Relaxed structures from a DFT study of the reaction CH4(g) → CH3* + H* (dissociative adsorption; CH3 goes to the Ga adatom and H to the N rest atom) at an adatom and the nearest rest atom (bare Ga and bare N) on clean GaN(000-1)-2×2 with Ga adatoms

They can include metastable forms and reference structures, such as a clean host or a free molecule. Learned potentials proposed many of the starting structures, and made any amorphous part.

A slab (CGa51H22N51), relaxed in r2SCAN+rVV10 with the first 45 atoms held:
125
Lattice="11.0051 0 0 -5.5026 9.5307 0 0 0 27.5" pbc="T T F"
H 0.884 0.057 6
H 2.359 0.795 6
H 7.762 2.325 6
H 6.386 3.234 6
H 7.861 3.972 6
H 2.26 5.502 6
H 0.884 6.411 6
H 2.359 7.149 6
H -3.243 8.679 6
N 1.834 0 6.337
N 7.337 3.177 6.337
N 1.834 6.354 6.337
H 7.337 0 6.707
H -0.917 1.588 6.707
H 4.586 1.588 6.707
H 1.834 3.177 6.707
H -0.917 4.765 6.707
H 4.585 4.765 6.707
H -3.668 6.354 6.707
H -0.917 7.942 6.707
H 4.585 7.942 6.707
Ga 1.834 0 8.277
Ga 7.337 0 8.277
Ga -0.917 1.588 8.277
Ga 4.586 1.588 8.277
Ga 1.834 3.177 8.277
Ga 7.337 3.177 8.277
Ga -0.917 4.765 8.277
Ga 4.585 4.765 8.277
Ga -3.668 6.354 8.277
Ga 1.834 6.354 8.277
Ga -0.917 7.942 8.277
Ga 4.585 7.942 8.277
N 3.668 0 8.915
N 9.171 0 8.915
N 0.917 1.588 8.915
N 6.42 1.588 8.915
N -1.834 3.177 8.915
N 3.668 3.177 8.915
N 0.917 4.765 8.915
N 6.42 4.765 8.915
N -1.834 6.354 8.915
N 3.668 6.354 8.915
N -4.585 7.942 8.915
N 0.917 7.942 8.915
Ga 9.168 0.005 10.854
Ga 0.919 1.586 10.854
Ga 6.428 1.59 10.866
Ga 3.666 3.182 10.854
Ga 9.165 3.171 10.866
Ga 0.925 4.767 10.866
Ga 6.421 4.763 10.854
Ga 3.663 6.348 10.866
Ga -1.837 6.359 10.854
Ga -4.578 7.944 10.866
Ga 0.919 7.94 10.854
Ga -1.84 9.525 10.866
N 1.829 0.01 11.522
N -0.905 1.589 11.516
N 4.587 1.586 11.468
N 1.828 3.166 11.515
N 7.331 3.187 11.522
N -0.917 4.764 11.468
N 4.598 4.766 11.515
N 7.33 6.343 11.516
N 1.828 6.364 11.52
N -0.905 7.942 11.516
N 4.587 7.941 11.468
N 1.828 9.52 11.516
Ga 4.585 1.588 13.391
Ga -0.916 4.765 13.391
Ga 4.585 7.942 13.391
Ga 1.821 0.023 13.475
Ga -0.89 1.588 13.47
Ga 1.821 3.155 13.468
Ga 7.323 3.2 13.475
Ga 4.611 4.765 13.468
Ga 7.323 6.331 13.47
Ga 1.822 6.375 13.473
Ga -0.89 7.942 13.47
Ga 1.821 9.507 13.47
N 3.671 0.002 14.033
N 6.417 1.588 14.033
N -1.832 3.179 14.033
N 3.67 3.174 14.027
N 0.913 4.765 14.029
N -1.833 6.351 14.032
N 3.671 6.357 14.029
N 6.417 7.942 14.033
N 3.67 9.528 14.032
N 0.917 1.589 14.269
N 6.419 4.766 14.269
N 0.917 7.942 14.269
Ga 3.727 3.075 15.947
Ga 0.799 4.764 15.949
Ga 3.728 6.456 15.949
Ga 3.731 0.107 15.953
Ga 6.295 1.587 15.953
Ga -1.772 3.284 15.953
Ga -1.773 6.246 15.952
Ga 6.296 7.942 15.953
Ga 3.731 9.423 15.952
Ga 0.921 1.595 16.354
Ga 6.412 4.765 16.354
Ga 0.921 7.936 16.355
N 4.583 1.592 16.648
N -0.914 4.765 16.647
N 4.584 7.939 16.648
N 7.396 0.102 16.719
N 9.97 1.588 16.72
N 7.396 3.073 16.719
N 1.896 3.283 16.726
N 4.463 4.765 16.724
N 1.896 6.246 16.725
N -3.609 6.456 16.719
N -1.035 7.942 16.719
N -3.609 9.428 16.72
Ga 8.254 1.587 17.654
Ga 2.752 4.765 17.655
Ga -2.751 7.942 17.654
H 3.26 3.885 19.949
H 3.263 5.691 20.001
H 1.707 4.789 20.094
C 2.769 4.779 20.343
H 2.863 4.741 21.43
